Relaxed structures from a DFT study of one W atom on free-standing pristine monolayer 1T-PtSe2

They can include metastable forms and reference structures, such as a clean host or a free molecule. Learned potentials proposed many of the starting structures, and made any amorphous part.

A slab (Pt16Se32W, net moment 4 μB), relaxed in r2SCAN+rVV10:
49
Lattice="14.737 0 0 -7.3685 12.7626 0 0 0 17" pbc="T T F"
Se 1.151 2.809 6.83
Se 2.788 5.864 6.939
Se 8.284 8.89 6.931
Se 4.589 2.65 6.966
Se 8.358 2.626 7.011
Se -0.936 5.84 6.981
Se 10.128 5.819 6.967
Se 6.469 5.889 6.982
Se -2.774 9.036 6.974
Se 0.906 9.033 6.982
Se 4.615 9.066 7.047
Se -4.646 12.232 7.043
Se -0.931 12.238 6.959
Se 2.658 12.271 7.018
Se 12.014 2.577 7.135
Se 6.453 12.237 7.33
Pt 2.777 1.622 8.33
Pt 6.443 1.6 8.283
Pt 0.934 4.818 8.297
Pt 4.619 4.798 8.273
Pt 8.296 4.771 8.304
Pt 11.965 4.788 8.331
Pt 10.136 7.949 8.303
Pt -0.937 7.968 8.306
Pt 2.744 7.964 8.311
Pt 6.455 7.97 8.349
Pt -2.759 11.164 8.305
Pt 0.868 11.152 8.328
Pt 10.122 1.554 8.446
Pt -0.764 1.825 8.366
Pt -6.317 11.043 8.384
Pt 4.4 11.064 8.474
Se 4.619 0.526 9.639
Se 6.443 3.719 9.622
Se 2.794 3.777 9.615
Se -2.768 6.915 9.64
Se 0.9 6.918 9.644
Se 4.589 6.906 9.64
Se 8.306 6.88 9.649
Se -0.95 10.082 9.644
Se 8.194 0.502 9.688
Se 10.128 3.733 9.685
Se -0.903 3.857 9.684
Se -4.511 10.042 9.681
Se 2.594 10.004 9.73
W 6.426 12.369 9.798
Se 6.809 9.957 10.047
Se 0.961 1.093 10.122
Se 11.457 0.177 10.17

A slab (Pt16Se32W), relaxed in r2SCAN+rVV10:
49
Lattice="14.737 0 0 -7.3685 12.7626 0 0 0 17" pbc="T T F"
Pt 7.752 10.902 6.786
Se 8.388 8.61 6.889
Se 6.085 12.6 6.888
Se -4.566 12.299 7.13
Se 11.846 2.828 7.231
Se 10.175 5.723 7.23
Se 4.656 9.115 7.196
Se 0.935 2.707 7.31
Se 8.255 2.684 7.269
Se -0.915 5.899 7.335
Se 2.777 5.897 7.283
Se 6.426 5.853 7.274
Se -2.754 9.097 7.31
Se 0.93 9.097 7.283
Se 2.717 12.279 7.274
Se 4.527 2.661 7.358
Se -0.998 12.23 7.357
Pt -0.958 1.69 8.548
Pt -4.581 7.965 8.548
Pt 6.517 8.029 8.493
Pt 4.646 11.27 8.493
Pt 6.404 1.616 8.645
Pt 10.108 1.65 8.596
Pt 0.938 4.84 8.632
Pt 4.605 4.823 8.625
Pt 8.286 4.807 8.596
Pt -0.905 8.033 8.631
Pt 2.805 8.046 8.569
Pt 0.914 11.217 8.625
Pt 2.728 1.591 8.688
Pt -2.753 4.838 8.674
Pt -2.824 11.207 8.688
W -5.909 11.524 8.995
Se 6.635 10.257 9.761
Se 8.281 0.584 9.945
Se 11.978 0.597 9.862
Se 6.449 3.757 9.945
Se 0.97 6.987 9.937
Se 4.663 7.018 9.891
Se 8.309 6.953 9.862
Se 2.843 10.169 9.891
Se 4.571 0.557 10.044
Se -0.898 3.76 9.97
Se 2.757 3.77 9.976
Se 10.114 3.758 9.95
Se -2.758 6.982 9.97
Se -0.923 10.143 9.975
Se 0.859 0.685 10.214
Se -4.543 10.042 10.214

A slab (Pt16Se32W), relaxed in r2SCAN+rVV10:
49
Lattice="14.737 0 0 -7.3685 12.7626 0 0 0 17" pbc="T T F"
Pt 13.304 1.303 6.796
Se 11.613 2.977 6.929
Se 6.542 11.764 6.93
Se 2.804 12.257 7.215
Se 4.572 2.644 7.349
Se 0.925 2.665 7.294
Se 8.246 2.678 7.274
Se 2.734 5.835 7.347
Se 6.443 5.849 7.282
Se -0.888 5.867 7.344
Se 10.11 5.929 7.295
Se 0.939 9.046 7.309
Se 4.598 8.996 7.274
Se 8.346 8.986 7.296
Se -0.91 12.248 7.31
Se -4.576 12.255 7.346
Se -2.742 9.055 7.353
Pt 10.149 1.645 8.521
Pt 4.655 11.162 8.521
Pt 6.454 1.61 8.64
Pt -2.769 4.828 8.603
Pt 4.605 4.789 8.643
Pt 8.288 4.805 8.608
Pt 2.777 7.98 8.64
Pt 6.461 7.97 8.608
Pt -6.416 11.145 8.606
Pt 0.962 11.194 8.598
Pt 2.771 1.6 8.713
Pt 0.927 4.797 8.71
Pt -4.58 7.993 8.684
Pt -0.892 7.997 8.663
Pt -2.733 11.186 8.664
W -0.6 1.775 9.107
Se 12.045 0.576 9.822
Se 8.364 0.555 9.916
Se 10.139 3.732 9.899
Se 6.456 10.109 9.9
Se 2.818 10.162 9.916
Se 4.648 0.535 10.01
Se 2.781 3.737 10.031
Se 6.463 3.743 9.953
Se -2.729 6.925 10.005
Se 4.628 6.921 9.953
Se 8.291 6.916 9.964
Se 0.943 6.952 10.009
Se -4.579 10.129 10.006
Se -0.866 10.138 9.972
Se 1.045 0.435 10.204
Se -0.942 3.876 10.194

A slab (Pt16Se32W), relaxed in r2SCAN+rVV10:
49
Lattice="14.737 0 0 -7.3685 12.7626 0 0 0 17" pbc="T T F"
Pt -0.924 2.182 6.798
Se 1.372 2.81 6.931
Se 11.518 2.81 6.93
Se -0.923 5.801 7.215
Se 4.68 2.637 7.297
Se 8.21 2.638 7.297
Se 2.798 5.877 7.274
Se 6.445 5.853 7.282
Se 10.093 5.877 7.274
Se -2.772 9.022 7.31
Se 0.925 9.022 7.31
Se 4.604 9.075 7.349
Se 8.286 9.075 7.349
Se -4.611 12.193 7.347
Se 2.765 12.193 7.346
Se 6.446 12.225 7.295
Se -0.923 12.205 7.354
Pt 0.951 4.746 8.521
Pt 11.94 4.745 8.521
Pt 2.798 1.579 8.606
Pt 10.092 1.579 8.606
Pt 4.618 4.777 8.609
Pt 8.273 4.777 8.609
Pt -0.923 7.928 8.598
Pt 2.768 7.963 8.64
Pt 6.445 7.975 8.643
Pt 10.123 7.963 8.64
Pt 6.445 1.565 8.685
Pt -2.764 11.132 8.664
Pt 0.918 11.132 8.664
Pt 4.6 11.157 8.712
Pt 8.291 11.157 8.713
W 13.815 1.225 9.11
Se -0.923 3.637 9.821
Se 2.763 3.712 9.9
Se 10.127 3.712 9.9
Se -2.745 6.836 9.916
Se 0.899 6.837 9.916
Se 4.596 0.496 10.007
Se 8.295 0.496 10.007
Se 6.445 3.72 9.965
Se 4.61 6.889 9.954
Se 8.28 6.889 9.954
Se -0.923 10.038 9.972
Se -4.586 10.065 10.01
Se 2.74 10.065 10.01
Se 6.445 10.081 10.032
Se 1.065 0.472 10.202
Se 11.827 0.473 10.201

A slab (Pt16Se32W, net moment 2 μB), relaxed in r2SCAN+rVV10:
49
Lattice="14.737 0 0 -7.3685 12.7626 0 0 0 17" pbc="T T F"
Se 1.248 2.85 6.596
Se 4.853 2.728 6.782
Se 2.945 6.033 6.782
Se 6.588 5.933 6.931
Se 8.403 2.614 7.101
Se -0.989 5.758 7.083
Se 10.185 5.853 7.08
Se -2.795 9.024 7.074
Se 0.869 9.032 7.053
Se 8.317 9.088 7.08
Se 4.62 9.164 7.101
Se -4.721 12.221 7.083
Se -0.956 12.193 7.053
Se 11.932 2.562 7.222
Se 2.717 12.206 7.21
Se 6.341 12.246 7.222
Pt 2.904 1.718 8.067
Pt 1.096 4.85 8.067
Pt 4.681 4.832 8.146
Pt 6.446 1.593 8.322
Pt 2.758 7.98 8.322
Pt 8.316 4.788 8.354
Pt -0.955 7.924 8.372
Pt -4.607 7.978 8.419
Pt 6.46 8.002 8.354
Pt 0.837 11.121 8.44
Pt -2.827 11.167 8.372
Pt 11.944 4.719 8.503
Pt 8.214 11.178 8.503
Pt 10.086 1.527 8.603
Pt 4.521 11.166 8.603
W 13.02 1.138 8.984
Pt 0.513 2.425 8.969
Se 2.847 3.773 9.48
Se 4.52 0.603 9.586
Se 6.417 3.747 9.596
Se 0.938 6.807 9.586
Se 4.609 6.878 9.597
Se -2.769 6.886 9.746
Se 8.263 6.9 9.686
Se -4.634 10.115 9.746
Se -1.006 10.057 9.715
Se 8.122 0.488 9.791
Se 10.03 3.722 9.826
Se 2.64 9.984 9.791
Se 6.394 10.019 9.826
Se 0.414 0.279 10.151
Se -1.396 3.413 10.151
Se 11.387 0.195 10.405

A slab (Pt16Se32W), relaxed in r2SCAN+rVV10:
49
Lattice="14.737 0 0 -7.3685 12.7626 0 0 0 17" pbc="T T F"
Pt -6.45 11.17 6.924
Se 8.288 8.696 7.022
Se -4.307 12.405 7.021
Se 6.145 12.405 7.02
Se 8.287 2.66 7.241
Se 0.919 2.645 7.283
Se 4.602 2.677 7.274
Se 11.973 2.677 7.274
Se -0.925 5.849 7.286
Se 2.764 5.849 7.286
Se 6.43 5.843 7.275
Se 10.145 5.843 7.274
Se -2.778 9.049 7.283
Se 0.919 9.044 7.286
Se 4.617 9.049 7.283
Se -0.909 12.223 7.274
Se 2.747 12.223 7.274
Pt 2.781 1.604 8.597
Pt 6.454 1.601 8.581
Pt 10.121 1.601 8.581
Pt 13.794 1.604 8.596
Pt 0.919 4.788 8.61
Pt 4.604 4.787 8.612
Pt 8.288 4.778 8.581
Pt 11.971 4.787 8.612
Pt -0.922 7.977 8.61
Pt 2.76 7.977 8.61
Pt 6.448 7.957 8.597
Pt 10.127 7.957 8.597
Pt -2.748 11.182 8.596
Pt 0.919 11.17 8.612
Pt 4.586 11.182 8.596
W 8.288 11.168 9.269
Se 4.62 0.542 9.921
Se 8.288 0.544 9.917
Se 11.956 0.542 9.921
Se 6.455 3.718 9.917
Se 10.121 3.718 9.917
Se 0.919 6.914 9.93
Se 8.288 6.895 9.922
Se -0.913 3.726 9.952
Se 2.751 3.726 9.952
Se -2.757 6.921 9.953
Se 4.596 6.921 9.953
Se -0.925 10.095 9.952
Se 2.764 10.095 9.952
Se 0.919 0.666 10.075
Se -4.49 10.038 10.076
Se 6.329 10.038 10.076

A slab (Pt16Se32W, net moment 2 μB), relaxed in r2SCAN+rVV10:
49
Lattice="14.737 0 0 -7.3685 12.7626 0 0 0 17" pbc="T T F"
Se 11.775 2.758 6.124
Se 8.274 8.822 6.124
Se 6.458 12.239 6.214
Se 8.203 2.65 6.332
Se 0.907 2.668 6.268
Se 4.654 2.689 6.331
Se 2.775 5.847 6.329
Se 6.394 5.782 6.333
Se 10.082 5.823 6.265
Se -0.93 5.864 6.261
Se -2.757 9.028 6.261
Se 0.932 9.049 6.292
Se 4.611 9.066 6.305
Se -4.606 12.217 6.268
Se -0.919 12.245 6.329
Se 2.787 12.226 6.305
Pt -0.979 1.698 7.493
Pt -6.389 11.069 7.493
Pt 2.658 1.536 7.612
Pt 10.113 1.616 7.58
Pt 0.907 4.793 7.603
Pt 8.252 4.767 7.636
Pt 11.944 4.798 7.571
Pt 10.125 7.948 7.571
Pt -0.92 7.979 7.602
Pt 2.771 7.988 7.631
Pt 6.454 7.953 7.58
Pt -2.766 11.154 7.603
Pt 0.933 11.171 7.631
Pt 4.624 11.18 7.636
Pt 6.411 1.576 7.702
Pt 4.568 4.767 7.702
Se -0.959 3.736 8.885
Se 10.129 3.719 8.917
Se -2.762 6.916 8.929
Se 0.915 6.918 8.94
Se 8.283 6.916 8.917
Se -4.614 10.068 8.885
Se -0.922 10.099 8.94
W 0.092 0.055 8.968
Se 4.509 0.503 8.956
Se 8.316 0.526 8.975
Se 2.688 3.656 8.956
Se 6.423 3.71 9.03
Se 4.612 6.942 8.976
Se 2.785 10.118 8.952
Se 12.147 0.484 9.062
Se 6.491 10.282 9.063
Se 1.102 0.64 10.876

A slab (Pt16Se32W), relaxed in r2SCAN+rVV10:
49
Lattice="14.737 0 0 -7.3685 12.7626 0 0 0 17" pbc="T T F"
Se 1.298 2.824 6.565
Se -0.966 5.846 6.947
Se 3.111 6.073 6.889
Se 4.71 2.653 7.036
Se 11.82 2.518 7.133
Se 10.125 5.835 7.14
Se 6.552 5.879 7.087
Se -2.775 9.014 7.121
Se 0.929 9.039 7.126
Se -4.633 12.172 7.079
Se 8.34 2.598 7.231
Se 8.313 9.02 7.151
Se 4.678 9.149 7.197
Se -0.919 12.191 7.158
Se 6.392 12.178 7.193
Se 2.759 12.205 7.326
Pt -0.678 3.178 7.853
Pt 1.178 4.934 7.919
Pt 2.743 1.612 8.26
Pt 4.689 4.802 8.348
Pt -0.927 7.916 8.4
Pt 2.819 7.999 8.423
Pt -2.789 11.141 8.443
Pt 6.425 1.563 8.476
Pt 11.869 4.723 8.465
Pt 8.314 4.755 8.492
Pt -4.592 7.952 8.475
Pt 6.488 7.976 8.484
Pt 0.881 11.114 8.534
Pt 8.296 11.139 8.475
Pt 10.104 1.505 8.73
Pt 4.596 11.158 8.67
W 13.273 1.056 9.016
Se 2.731 3.774 9.483
Se 0.961 6.771 9.572
Se 4.51 0.534 9.734
Se 4.634 6.882 9.749
Se 0.883 0.535 9.753
Se 6.433 3.698 9.784
Se -2.732 6.844 9.754
Se 8.305 6.881 9.803
Se -0.971 10.032 9.793
Se -4.603 10.089 9.789
Se 8.144 0.463 9.906
Se 10.095 3.709 9.91
Se 2.701 10.013 9.885
Se 6.503 10.062 9.889
Se -1.422 3.332 10.221
Se 11.568 0.199 10.435

A slab (Pt16Se32W), relaxed in r2SCAN+rVV10:
49
Lattice="14.737 0 0 -7.3685 12.7626 0 0 0 17" pbc="T T F"
Se 11.767 2.851 6.695
Se 8.254 2.651 7.019
Se 10.097 5.849 7.031
Se 2.774 12.183 7.029
Se 4.538 2.628 7.127
Se 2.716 5.78 7.122
Se 6.399 5.819 7.08
Se -0.917 5.851 7.112
Se -2.772 9.042 7.088
Se 0.899 9.027 7.096
Se 4.596 9.003 7.067
Se 8.24 9.064 7.084
Se -0.937 12.206 7.088
Se 6.432 12.246 7.097
Se 0.832 2.596 7.223
Se -4.633 12.209 7.184
W 13.331 1.671 8.062
Pt 10.167 1.581 8.301
Pt 6.453 1.576 8.4
Pt 4.569 4.754 8.446
Pt 8.266 4.765 8.374
Pt 11.94 4.799 8.383
Pt -0.935 7.973 8.428
Pt 2.746 7.954 8.406
Pt 6.421 7.952 8.411
Pt 10.103 7.967 8.376
Pt -2.761 11.147 8.449
Pt 4.592 11.124 8.406
Pt 0.928 11.158 8.401
Pt 2.748 1.54 8.537
Pt 0.874 4.785 8.507
Pt 8.294 11.131 8.522
Se 8.362 0.557 9.666
Se 6.447 3.701 9.73
Se 10.116 3.69 9.671
Se -2.811 6.926 9.727
Se 4.581 6.892 9.744
Se 8.275 6.885 9.707
Se 2.756 10.077 9.728
Se 4.661 0.518 9.772
Se 11.933 0.485 9.779
Se 2.721 3.698 9.821
Se 0.921 6.943 9.765
Se -4.564 10.014 9.783
Se -0.911 10.098 9.762
Se 6.414 10.064 9.766
Se -1.021 4.172 10.077
Se 1.329 0.22 10.18
Pt -0.328 1.896 10.305
